Relaxed structures: amorphous Co62Zr20P18

A learned potential made each cell by melting and quenching, and DFT then relaxed it at 0 K.

A cell of the glass, with its volume free (62 Co, 18 P and 20 Zr atoms), relaxed in r2SCAN:
100
Lattice="10.9589 0 0 0 10.9589 0 0 0 10.9589" pbc="T T T"
Co 6.695 4.089 0.053
Co 8.477 10.87 0.115
Co 8.087 6.037 0.243
Zr 9.71 8.515 0.226
Co 6.808 8.155 0.272
P 0.908 3.026 0.641
P 4.043 1.353 0.654
Co 7.067 1.713 0.7
Co 1.884 1.088 0.793
Zr 9.324 3.867 0.91
Co 4.952 3.338 1.215
Co 10.65 10.661 1.275
Co 3.285 4.977 1.423
Co 10.372 6.346 1.578
P 1.68 6.498 1.621
Zr 5.821 5.969 1.79
P 5.079 8.679 1.838
P 8.127 7.345 1.977
Co 1.131 8.641 2.014
Co 3.632 10.394 2.004
Co 8.986 1.23 2.085
Co 5.421 1.053 2.423
Co 0.801 4.399 2.404
Co 0.235 1.802 2.613
Co 6.972 3.399 2.551
Zr 7.658 9.899 2.645
P 1.582 10.835 2.605
Co 3.527 7.267 2.745
Zr 2.824 2.567 2.754
Co 8.484 5.503 3.138
Co 9.791 8.044 3.163
Co 9.356 3.176 3.458
Co 7.343 1.384 3.574
Co 4.424 4.67 3.647
Co 10.662 10.22 3.573
Co 0.974 6.74 3.717
Co 5.215 9.49 3.866
P 10.511 5.013 4.058
P 6.492 4.841 4.167
Co 7.443 7.473 4.174
Co 5.262 2.509 4.325
P 2.891 5.965 4.432
Co 3.949 0.594 4.536
Zr 2.538 9.102 4.5
Co 0.641 3.104 4.613
Co 1.535 0.903 4.703
P 0.093 8.367 5.042
Zr 9.643 1.112 5.142
Co 8.936 9.221 5.079
Co 7.724 3.131 5.154
Co 9.786 6.635 5.294
Zr 5.09 6.822 5.581
P 6.684 9.146 5.57
Zr 2.983 3.559 5.743
Co 7.725 5.561 5.704
Zr 6.646 0.903 6.102
Co 9.93 3.997 6.063
Co 0.162 10.291 6.097
Co 5.643 3.979 6.195
Co 4.653 9.946 6.267
Zr 1.261 6.074 6.443
Co 4.284 1.573 6.739
Co 7.902 7.595 6.683
Co 0.593 2.076 6.756
P 3.318 8.347 6.981
Co 8.422 10.191 7.045
P 7.584 4.056 7.224
Zr 2.272 10.912 7.324
Co 8.696 2.239 7.511
Co 9.253 5.746 7.552
P 4.541 4.93 7.77
Zr 10.307 8.194 7.76
Co 2.627 2.685 8.131
P 5.141 0.164 8.234
Zr 6.041 8.533 8.226
Co 4.053 6.884 8.364
Co 1.793 8.172 8.5
Zr 10.201 0.327 8.565
Co 2.581 4.793 8.699
Zr 10.886 3.67 8.826
Co 7.245 0.504 8.888
Zr 5.738 2.777 8.918
Co 3.829 9.444 8.939
P 1.029 6.242 9.046
Co 8.168 7.213 9.108
Co 8.246 4.384 9.275
P 8.259 9.513 9.251
Co 1.258 1.495 9.419
Co 3.587 1.004 9.503
Co 6.21 6.126 9.692
P 8.502 2.164 9.776
Co 10.034 5.965 9.961
Co 4.388 4.909 10.249
Zr 1.747 9.939 10.458
Co 2.896 3.119 10.603
Co 0.929 7.498 10.774
Zr 3.66 7.496 10.821
Zr 5.61 10.424 10.814
Co 1.246 5.039 10.932
Co 10.381 1.566 10.952

A cell of the glass, with its volume free (62 Co, 18 P and 20 Zr atoms), relaxed in r2SCAN:
100
Lattice="10.9294 0 0 0 10.9294 0 0 0 10.9294" pbc="T T T"
Co 8.518 1.033 0.103
Co 1.865 7.311 0.15
P 8.512 9.74 0.073
Co 6.3 10.27 0.131
Co 1.769 1.261 0.412
Co 2.608 5.055 0.637
Co 1.107 10.019 0.622
P 0.934 3.512 0.714
Zr 5.89 5.148 0.867
Co 4.063 6.95 0.913
P 10.531 0.953 1.019
Co 9.612 3.164 1.073
Co 8.755 5.579 1.062
P 4.993 8.825 1.135
Co 0.217 5.585 1.165
Co 3.993 0.001 1.475
Zr 6.295 1.718 1.529
Zr 7.475 7.889 1.601
Zr 3.379 2.728 1.736
P 0.657 8.202 1.705
Co 2.794 8.859 1.972
P 7.72 3.906 2.222
Co 8.111 10.481 2.155
P 3.831 5.261 2.508
Co 0.644 2.249 2.607
Co 2 6.646 2.643
Co 5.803 10.035 2.73
Co 2.069 0.347 2.844
Co 10.122 7.05 2.785
Co 1.49 4.36 2.906
Co 10.588 10.733 2.853
Zr 8.947 1.732 3.266
Co 7.568 5.924 3.261
P 9.353 8.973 3.357
Co 4.553 1.237 3.588
Zr 9.884 4.595 3.575
Zr 4.784 7.504 3.662
P 3.67 9.96 3.717
Zr 5.602 3.955 4.078
Co 7.298 8.663 4.216
Zr 1.089 9.003 4.234
P 7.331 10.855 4.25
Co 2.661 2.483 4.376
Co 3.029 5.051 4.567
Co 0.501 1.058 4.673
Co 0.711 6.142 4.703
Co 6.804 1.872 5.04
Co 5.375 10.46 5.108
P 6.768 6.537 5.156
Co 9.409 10.234 5.165
Co 2.72 0.229 5.333
Co 0.809 3.606 5.257
P 2.615 7.034 5.364
Zr 9.329 7.291 5.509
Co 7.917 4.518 5.557
Co 3.591 8.862 5.747
Co 4.601 1.606 5.942
Zr 9.408 2.222 6.256
Co 3.702 3.609 6.257
P 10.08 4.839 6.254
Co 0.381 10.64 6.6
Zr 4.772 6.034 6.743
Co 0.983 8.064 6.669
Zr 6.402 8.829 6.715
Zr 1.766 1.987 7.098
Zr 1.722 5.408 7.228
Co 6.654 0.615 7.25
Co 7.314 6.146 7.335
P 8.855 10.816 7.266
Zr 6.36 3.209 7.362
Co 4.188 10.565 7.38
Co 9.925 8.87 7.643
P 2.139 9.839 7.554
Co 3.454 7.897 7.919
Co 10.873 3.693 8.057
Co 10.112 6.317 8.068
Co 8.53 4.291 8.165
Co 4.274 1.797 8.304
P 3.902 4.094 8.385
P 8.271 7.752 8.39
Co 8.76 1.974 8.758
Co 1.213 7.724 8.916
Co 7.768 9.905 8.941
P 5.625 10.519 8.976
Co 2.168 0.606 9.115
Co 5.98 5.067 9.077
Zr 10.584 10.716 9.409
Co 3.491 6.061 9.531
Zr 5.868 7.687 9.635
Co 6.494 1.525 9.675
Co 2.284 3.257 9.72
Co 1.02 5.436 9.767
Co 7.95 6.029 9.821
Co 10.899 2.311 9.926
Co 9.878 4.614 10.092
Zr 3.321 9.449 10.076
Co 4.928 3.336 10.243
Co 7.637 3.503 10.305
Co 4.153 1.178 10.526
Zr 10.027 7.622 10.515

A cell of the glass, with its volume free (62 Co, 18 P and 20 Zr atoms), relaxed in r2SCAN:
100
Lattice="10.9087 0 0 0 10.9087 0 0 0 10.9087" pbc="T T T"
Co 4.829 6.4 0.027
Co 5.609 1.063 0.226
Co 5.21 3.693 0.322
Co 5.123 9.183 0.357
Co 1.644 3.807 0.458
Co 0.423 9.75 0.563
Zr 8.882 8.642 0.835
Co 3.237 10.704 0.797
P 7.229 10.653 0.866
P 3.358 4.94 0.95
Co 9.195 2.889 1.132
Zr 7.182 5.035 1.225
Zr 0.913 1.429 1.263
Zr 10.582 5.048 1.313
Co 6.26 7.527 1.761
Co 0.426 7.651 1.913
Co 9.47 0.216 1.982
Zr 3.396 7.972 2.015
Zr 7.271 1.929 2.236
Zr 4.039 2.39 2.225
Co 5.113 10.576 2.263
Co 4.791 5.401 2.404
Co 8.889 6.623 2.448
Co 2.058 5.725 2.677
P 0.492 9.964 2.766
Co 7.329 9.979 2.884
P 9.819 2.542 3.155
Co 8.625 4.474 3.429
Co 9.607 8.811 3.409
P 7.564 7.938 3.533
Co 0.79 3.864 3.574
Co 5.992 3.646 3.716
Co 6.599 5.998 3.819
Co 5.461 8.479 3.846
Co 0.308 1.057 3.902
Co 10.803 6.271 3.867
Zr 2.939 10.663 3.865
Co 1.418 8.156 3.965
P 2.161 2.252 4.138
Co 3.321 4.228 4.057
Co 8.766 0.324 4.224
Co 4.008 6.611 4.207
Co 5.831 0.926 4.26
Co 8.249 2.513 4.778
Co 8.716 6.654 4.964
Co 1.902 6.155 5.198
Co 3.414 8.559 5.231
Co 4.033 2.121 5.315
P 5.022 4.984 5.257
Co 7.766 9.298 5.289
P 5.452 9.969 5.359
Zr 10.708 9.734 5.503
Zr 10.123 4.27 5.632
P 6.334 2.633 5.686
Co 7.369 4.669 5.774
Co 1.526 1.143 6.055
Co 9.938 1.309 6.103
Co 7.482 0.652 6.154
Zr 6.166 7.314 6.285
Zr 2.243 3.911 6.45
Co 10.81 6.81 6.448
Co 3.754 10.808 6.452
P 1.677 8.138 6.564
P 8.876 8.015 6.697
Co 4.072 5.966 6.956
Co 5.017 3.736 7.117
Co 5.44 1.325 7.156
Co 6.234 9.761 7.391
Co 8.678 5.865 7.49
Co 3.695 8.53 7.59
Co 1.833 10.113 7.567
Co 8.685 10.251 7.642
Co 0.355 2.529 7.707
P 10.793 0.238 7.801
Zr 8.412 2.838 7.751
Co 3.06 1.859 7.895
Co 1.951 6.48 7.917
Co 7.78 7.953 8.562
Zr 10.551 8.544 8.585
P 7.004 0.779 8.65
Zr 0.108 5.057 8.776
Zr 6.502 5.247 8.899
P 3.813 6.787 9.001
Co 5.448 8.169 9.101
Zr 4.355 10.754 9.081
Co 5.315 2.447 9.182
Zr 3.493 4.285 9.289
Co 1.231 0.431 9.598
P 1.53 2.611 9.558
Co 7.06 9.864 9.779
Co 10.366 2.73 10.034
Zr 2.358 8.764 10.039
P 8.838 4.255 10.128
Zr 9.333 0.491 10.174
Co 8.977 6.407 10.203
Co 7.335 2.719 10.273
P 6.891 7.354 10.546
Co 3.315 1.832 10.611
Co 2.119 6.316 10.681
P 0.127 7.265 10.709

A cell of the glass, with its volume free (62 Co, 18 P and 20 Zr atoms), relaxed in r2SCAN:
100
Lattice="10.9364 0 0 0 10.9364 0 0 0 10.9364" pbc="T T T"
Co 9.07 8.128 0.063
Co 6.584 9.449 0.092
Zr 3.983 10.721 0.13
Co 9.302 5.531 0.509
Co 1.716 6.808 0.599
P 3.051 5.05 0.745
Co 10.763 1.444 0.859
Co 4.405 2.805 0.898
Zr 6.825 1.315 0.98
P 2.207 1.915 1.002
Zr 0.537 4.123 0.977
Co 2.131 8.914 0.962
Co 10.642 9.925 1.537
Co 5.024 5.082 1.644
Co 8.879 3.215 1.783
Co 7.593 6.372 1.818
Co 10.51 7.21 1.757
Co 5.673 7.802 1.783
P 5.704 10.015 2.032
Co 1.743 10.933 2.106
Co 9.029 0.812 2.276
Zr 8.233 9.154 2.33
Co 3.511 6.957 2.375
Co 2.853 3.827 2.631
P 6.979 4.415 2.7
Co 3.685 9.348 2.703
Zr 4.185 1.159 2.88
Co 1.256 6.18 2.999
Co 1.371 8.555 3.213
Zr 0.342 1.86 3.314
Co 6.837 0.196 3.523
Zr 9.566 5.081 3.513
Co 5.746 6.214 3.547
Co 7.54 2.47 3.564
Co 5.049 3.707 3.645
Co 10.597 10.165 3.921
Co 10.063 7.849 3.975
P 1.286 4.251 4.132
Co 7.842 6.996 4.189
Co 1.982 10.86 4.412
Zr 5.796 8.666 4.484
Co 9.039 0.944 4.658
P 3.071 8.972 4.765
Zr 3.558 5.71 4.94
Co 5.64 1.815 4.995
Co 6.879 4.756 5.046
Co 8.487 9.581 4.969
Co 4.46 10.764 5.194
Zr 2.849 2.348 5.337
Co 10.525 3.295 5.259
Co 0.401 6.234 5.254
P 6.95 0.153 5.69
P 5.122 3.63 6.016
Zr 0.685 8.71 6.1
Co 9.367 5.092 6.25
Co 5.889 6.714 6.202
Zr 7.968 2.649 6.353
Co 1.47 4.474 6.435
Zr 0.085 0.943 6.468
Zr 8.477 7.682 6.641
Co 3.657 8.076 6.575
Co 2.61 10.444 6.734
P 2.06 6.555 6.987
Co 6.345 9.425 6.978
P 7.392 5.306 7.147
Co 8.392 10.813 7.525
Zr 5.014 1.155 7.573
Co 10.582 3.525 7.622
Co 3.666 3.603 7.642
P 1.774 2.605 7.722
Co 10.857 6.334 7.735
Co 4.019 6.003 7.995
P 5.258 7.826 8.029
Co 5.948 3.902 8.156
Co 0.458 10.334 8.439
P 9.305 1.83 8.48
Co 8.34 3.968 8.603
Co 10.013 8.563 8.635
P 2.716 0.059 8.791
Co 4.561 9.672 8.807
Co 6.396 6.218 8.918
Zr 2.127 8.358 8.959
Co 7.663 8.649 8.964
Co 8.797 6.366 9.079
Co 7.156 1.78 9.21
Zr 1.92 4.955 9.185
P 6.57 10.609 9.224
Co 0.415 2.091 9.461
Co 10.345 4.57 9.619
Co 2.937 2.087 9.731
P 5.177 2.53 9.832
Co 4.415 4.599 9.967
Co 10.91 6.733 10.146
Zr 9.133 10.753 10.265
Co 1.311 0.03 10.592
Co 9.204 2.73 10.555
Zr 4.403 7.215 10.627
P 0.2 8.94 10.609
Zr 6.928 4.398 10.831
P 7.087 7.272 10.795
